Relaxed structures from a DFT study of CHNH2 adsorbed on Hf/N-terminated HfN(100)

They can include metastable forms and reference structures, such as a clean host or a free molecule. Learned potentials proposed many of the starting structures, and made any amorphous part.

A slab (CH3Hf40N41), relaxed in rev-vdW-DF2 with the first 40 atoms held:
85
Lattice="10.1277 0 0 0 10.1277 0 0 0 25" pbc="T T F"
N 0.01 0 6
Hf 5.074 0 6
N 3.048 1.013 6
Hf 8.112 1.013 6
Hf 1.023 2.026 6
N 6.087 2.026 6
Hf 4.061 3.038 6
N 9.125 3.038 6
N 2.035 4.051 6
Hf 7.099 4.051 6
Hf 0.01 5.064 6
N 5.074 5.064 6
Hf 3.048 6.077 6
N 8.112 6.077 6
N 1.023 7.089 6
Hf 6.087 7.089 6
N 4.061 8.102 6
Hf 9.125 8.102 6
Hf 2.035 9.115 6
N 7.099 9.115 6
Hf 0.01 0 8.265
N 5.074 0 8.265
Hf 3.048 1.013 8.265
N 8.112 1.013 8.265
N 1.023 2.026 8.265
Hf 6.087 2.026 8.265
N 4.061 3.038 8.265
Hf 9.125 3.038 8.265
Hf 2.035 4.051 8.265
N 7.099 4.051 8.265
N 0.01 5.064 8.265
Hf 5.074 5.064 8.265
N 3.048 6.077 8.265
Hf 8.112 6.077 8.265
Hf 1.023 7.089 8.265
N 6.087 7.089 8.265
Hf 4.061 8.102 8.265
N 9.125 8.102 8.265
N 2.035 9.115 8.265
Hf 7.099 9.115 8.265
Hf 5.056 0.014 10.541
Hf 8.131 0.998 10.537
Hf 1.027 1.993 10.513
Hf 4.043 3.011 10.529
Hf 7.086 4.052 10.531
Hf 0.002 5.061 10.511
Hf 3.053 6.074 10.508
N 8.126 6.085 10.544
Hf 6.106 7.095 10.524
Hf 9.139 8.132 10.534
Hf 2.028 9.153 10.524
N 0.01 0.006 10.606
N 3.05 1.01 10.613
N 6.091 2.027 10.572
N 9.122 3.035 10.566
N 2.03 4.045 10.555
N 5.062 5.057 10.55
N 1.025 7.091 10.556
N 4.064 8.102 10.561
N 7.094 9.119 10.568
Hf 6.072 2.035 12.723
N 0.988 2.121 12.719
Hf 9.104 3.064 12.711
Hf 2.041 4.067 12.689
Hf 5.09 5.07 12.703
Hf 8.097 6.069 12.699
Hf 1.016 7.073 12.696
Hf 4.077 8.074 12.702
N 2.07 8.969 12.686
Hf 7.116 9.111 12.722
N 8.119 1.011 12.847
N 4.06 3.052 12.812
N 0.006 5.067 12.836
N 3.052 6.073 12.833
N 9.139 8.119 12.838
N 5.056 0.001 12.863
N 7.091 4.043 12.865
N 6.098 7.097 12.86
Hf 0.096 0.045 12.969
Hf 2.964 0.993 12.958
C 1.484 0.358 14.702
N 2.237 1.53 15.143
H 1.967 9.601 15.158
H 1.681 2.382 15.277
H 2.826 1.386 15.966

A slab (CH3Hf40N41), relaxed in rev-vdW-DF2 with the first 40 atoms held:
85
Lattice="10.1277 0 0 0 10.1277 0 0 0 25" pbc="T T F"
N 0.01 0 6
Hf 5.074 0 6
N 3.048 1.013 6
Hf 8.112 1.013 6
Hf 1.023 2.026 6
N 6.087 2.026 6
Hf 4.061 3.038 6
N 9.125 3.038 6
N 2.035 4.051 6
Hf 7.099 4.051 6
Hf 0.01 5.064 6
N 5.074 5.064 6
Hf 3.048 6.077 6
N 8.112 6.077 6
N 1.023 7.089 6
Hf 6.087 7.089 6
N 4.061 8.102 6
Hf 9.125 8.102 6
Hf 2.035 9.115 6
N 7.099 9.115 6
Hf 0.01 0 8.265
N 5.074 0 8.265
Hf 3.048 1.013 8.265
N 8.112 1.013 8.265
N 1.023 2.026 8.265
Hf 6.087 2.026 8.265
N 4.061 3.038 8.265
Hf 9.125 3.038 8.265
Hf 2.035 4.051 8.265
N 7.099 4.051 8.265
N 0.01 5.064 8.265
Hf 5.074 5.064 8.265
N 3.048 6.077 8.265
Hf 8.112 6.077 8.265
Hf 1.023 7.089 8.265
N 6.087 7.089 8.265
Hf 4.061 8.102 8.265
N 9.125 8.102 8.265
N 2.035 9.115 8.265
Hf 7.099 9.115 8.265
Hf 5.09 0.021 10.525
Hf 8.089 1.023 10.524
Hf 1.022 2.022 10.528
Hf 4.093 3.036 10.516
Hf 7.071 4.029 10.516
Hf 0.005 5.068 10.524
Hf 3.058 6.072 10.532
N 1.026 7.088 10.546
Hf 6.075 7.076 10.527
Hf 9.132 8.109 10.523
Hf 2.042 9.11 10.533
N 0.005 0.004 10.561
N 3.054 1.019 10.573
N 6.086 2.026 10.574
N 9.116 3.041 10.573
N 2.043 4.045 10.562
N 5.074 5.059 10.582
N 8.104 6.07 10.559
N 4.067 8.108 10.568
N 7.099 9.112 10.568
Hf 3.049 1.012 12.727
Hf 9.121 3.037 12.726
N 4.02 3.054 12.731
Hf 2.014 4.057 12.703
N 7.122 4.088 12.727
Hf 8.126 6.088 12.7
Hf 1.022 7.091 12.707
Hf 4.056 8.094 12.717
Hf 7.109 9.107 12.713
Hf 0.021 10.125 12.712
N 8.12 0.998 12.827
Hf 5.08 5.037 12.838
N 5.074 10.108 12.825
N 1.023 2.026 12.853
N 0.001 5.064 12.853
N 3.048 6.064 12.863
N 6.093 7.083 12.854
N 9.129 8.107 12.853
N 2.045 9.113 12.863
Hf 6.089 2.023 13.029
C 5.858 2.737 15.027
N 5.372 4.17 15.042
H 4.485 4.231 15.565
H 6.03 4.757 15.578
H 5.994 2.371 16.058

A slab (CH3Hf40N41), relaxed in rev-vdW-DF2 with the first 40 atoms held:
85
Lattice="10.1277 0 0 0 10.1277 0 0 0 25" pbc="T T F"
N 0.01 0 6
Hf 5.074 0 6
N 3.048 1.013 6
Hf 8.112 1.013 6
Hf 1.023 2.026 6
N 6.087 2.026 6
Hf 4.061 3.038 6
N 9.125 3.038 6
N 2.035 4.051 6
Hf 7.099 4.051 6
Hf 0.01 5.064 6
N 5.074 5.064 6
Hf 3.048 6.077 6
N 8.112 6.077 6
N 1.023 7.089 6
Hf 6.087 7.089 6
N 4.061 8.102 6
Hf 9.125 8.102 6
Hf 2.035 9.115 6
N 7.099 9.115 6
Hf 0.01 0 8.265
N 5.074 0 8.265
Hf 3.048 1.013 8.265
N 8.112 1.013 8.265
N 1.023 2.026 8.265
Hf 6.087 2.026 8.265
N 4.061 3.038 8.265
Hf 9.125 3.038 8.265
Hf 2.035 4.051 8.265
N 7.099 4.051 8.265
N 0.01 5.064 8.265
Hf 5.074 5.064 8.265
N 3.048 6.077 8.265
Hf 8.112 6.077 8.265
Hf 1.023 7.089 8.265
N 6.087 7.089 8.265
Hf 4.061 8.102 8.265
N 9.125 8.102 8.265
N 2.035 9.115 8.265
Hf 7.099 9.115 8.265
Hf 8.101 0.985 10.537
Hf 1.023 2.027 10.526
Hf 4.057 3.031 10.526
N 2.033 4.053 10.548
Hf 7.098 4.052 10.521
Hf 0.013 5.068 10.523
Hf 3.053 6.073 10.528
Hf 6.103 7.115 10.536
Hf 9.103 8.114 10.53
Hf 2.036 9.119 10.528
N 7.1 9.115 10.541
Hf 5.098 10.114 10.539
N 3.057 1.006 10.563
N 6.087 2.024 10.56
N 9.12 3.033 10.559
N 5.079 5.07 10.556
N 8.115 6.078 10.568
N 1.018 7.095 10.561
N 4.062 8.101 10.559
N 0.009 10.127 10.572
Hf 0.011 0.005 12.733
Hf 3.042 1.016 12.719
Hf 6.088 2.032 12.712
Hf 9.127 3.045 12.708
Hf 2.037 4.051 12.709
Hf 5.067 5.06 12.706
Hf 8.108 6.074 12.725
Hf 1.028 7.086 12.71
Hf 4.059 8.096 12.714
N 8.118 1.058 12.806
N 7.099 4.053 12.845
N 0.013 5.067 12.848
N 6.062 7.058 12.809
N 9.148 8.088 12.808
N 2.039 9.113 12.849
N 5.076 0.001 12.861
N 1.019 2.026 12.854
N 4.059 3.034 12.852
N 3.052 6.076 12.852
Hf 7.14 9.099 12.906
C 7.383 9.055 15.134
H 8.252 8.588 15.628
H 5.697 10.058 15.757
N 6.556 9.598 16.054
H 6.728 9.583 17.058

A slab (CH3Hf40N41), relaxed in rev-vdW-DF2 with the first 40 atoms held:
85
Lattice="10.1277 0 0 0 10.1277 0 0 0 25" pbc="T T F"
N 0.01 0 6
Hf 5.074 0 6
N 3.048 1.013 6
Hf 8.112 1.013 6
Hf 1.023 2.026 6
N 6.087 2.026 6
Hf 4.061 3.038 6
N 9.125 3.038 6
N 2.035 4.051 6
Hf 7.099 4.051 6
Hf 0.01 5.064 6
N 5.074 5.064 6
Hf 3.048 6.077 6
N 8.112 6.077 6
N 1.023 7.089 6
Hf 6.087 7.089 6
N 4.061 8.102 6
Hf 9.125 8.102 6
Hf 2.035 9.115 6
N 7.099 9.115 6
Hf 0.01 0 8.265
N 5.074 0 8.265
Hf 3.048 1.013 8.265
N 8.112 1.013 8.265
N 1.023 2.026 8.265
Hf 6.087 2.026 8.265
N 4.061 3.038 8.265
Hf 9.125 3.038 8.265
Hf 2.035 4.051 8.265
N 7.099 4.051 8.265
N 0.01 5.064 8.265
Hf 5.074 5.064 8.265
N 3.048 6.077 8.265
Hf 8.112 6.077 8.265
Hf 1.023 7.089 8.265
N 6.087 7.089 8.265
Hf 4.061 8.102 8.265
N 9.125 8.102 8.265
N 2.035 9.115 8.265
Hf 7.099 9.115 8.265
Hf 5.071 0.006 10.532
N 3.04 1.006 10.546
Hf 8.116 1.028 10.531
Hf 1.022 2.027 10.514
N 6.091 2.027 10.54
Hf 4.068 3.039 10.536
N 5.08 5.06 10.541
Hf 10.117 5.061 10.533
Hf 3.057 6.069 10.527
N 8.113 6.073 10.547
Hf 6.1 7.072 10.541
Hf 9.112 8.095 10.524
Hf 2.029 9.114 10.511
N 7.095 9.121 10.549
N 9.125 3.039 10.568
N 2.026 4.053 10.553
Hf 7.11 4.052 10.556
N 1.025 7.086 10.555
N 4.059 8.104 10.553
N 0.009 10.125 10.553
Hf 3.031 1.013 12.704
Hf 6.02 1.953 12.692
Hf 2.038 4.051 12.706
Hf 4.987 5.089 12.699
Hf 1.039 7.084 12.708
Hf 4.061 8.112 12.713
Hf 7.088 9.12 12.703
Hf 0.003 10.105 12.706
N 8.097 1.013 12.835
N 1.021 2.014 12.847
Hf 9.192 2.997 12.789
N 0.016 5.073 12.809
Hf 8.142 6.175 12.763
N 2.031 9.117 12.836
N 4.053 3.034 12.864
N 7.037 4.035 12.948
N 3.029 6.086 12.859
N 6.07 7.083 12.854
N 9.129 8.114 12.866
N 5.056 10.111 12.866
C 7.718 3.864 14.288
N 7.949 5.215 14.883
H 7.091 3.25 14.973
H 8.803 5.219 15.45
H 7.169 5.543 15.47

A slab (CH3Hf40N41), relaxed in rev-vdW-DF2 with the first 40 atoms held:
85
Lattice="10.1277 0 0 0 10.1277 0 0 0 25" pbc="T T F"
N 0.01 0 6
Hf 5.074 0 6
N 3.048 1.013 6
Hf 8.112 1.013 6
Hf 1.023 2.026 6
N 6.087 2.026 6
Hf 4.061 3.038 6
N 9.125 3.038 6
N 2.035 4.051 6
Hf 7.099 4.051 6
Hf 0.01 5.064 6
N 5.074 5.064 6
Hf 3.048 6.077 6
N 8.112 6.077 6
N 1.023 7.089 6
Hf 6.087 7.089 6
N 4.061 8.102 6
Hf 9.125 8.102 6
Hf 2.035 9.115 6
N 7.099 9.115 6
Hf 0.01 0 8.265
N 5.074 0 8.265
Hf 3.048 1.013 8.265
N 8.112 1.013 8.265
N 1.023 2.026 8.265
Hf 6.087 2.026 8.265
N 4.061 3.038 8.265
Hf 9.125 3.038 8.265
Hf 2.035 4.051 8.265
N 7.099 4.051 8.265
N 0.01 5.064 8.265
Hf 5.074 5.064 8.265
N 3.048 6.077 8.265
Hf 8.112 6.077 8.265
Hf 1.023 7.089 8.265
N 6.087 7.089 8.265
Hf 4.061 8.102 8.265
N 9.125 8.102 8.265
N 2.035 9.115 8.265
Hf 7.099 9.115 8.265
Hf 5.064 0.008 10.54
Hf 8.096 1.004 10.513
Hf 1.039 2.04 10.524
N 9.123 3.034 10.541
Hf 4.062 3.05 10.541
Hf 7.102 4.077 10.538
Hf 0.001 5.087 10.469
Hf 3.036 6.077 10.537
Hf 6.112 7.075 10.541
Hf 9.127 8.073 10.517
Hf 2.03 9.11 10.521
N 0.006 0 10.559
N 3.042 1.021 10.557
N 6.088 2.036 10.553
N 2.037 4.056 10.599
N 5.068 5.071 10.585
N 8.12 6.077 10.621
N 1.021 7.087 10.583
N 4.068 8.101 10.575
N 7.098 9.106 10.566
N 10.124 4.947 12.551
Hf 0.009 0.016 12.701
Hf 3.051 1.03 12.718
Hf 6.08 2.021 12.707
Hf 9.105 2.995 12.675
Hf 5.098 5.073 12.739
Hf 4.049 8.122 12.725
Hf 7.086 9.122 12.713
N 8.102 1.006 12.846
Hf 1.97 4.096 12.844
N 3.054 6.091 12.845
N 9.098 8.162 12.77
N 5.069 0.004 12.868
N 1.011 2.039 12.861
N 4.055 3.062 12.867
N 7.123 4.069 12.861
Hf 1.011 7.133 12.855
N 6.116 7.085 12.851
N 2.032 9.125 12.858
Hf 8.302 6.06 13.007
C 10.038 6.196 14.667
N 0.87 5.017 14.998
H 0.389 4.283 15.538
H 1.597 5.366 15.634
H 9.901 6.806 15.585
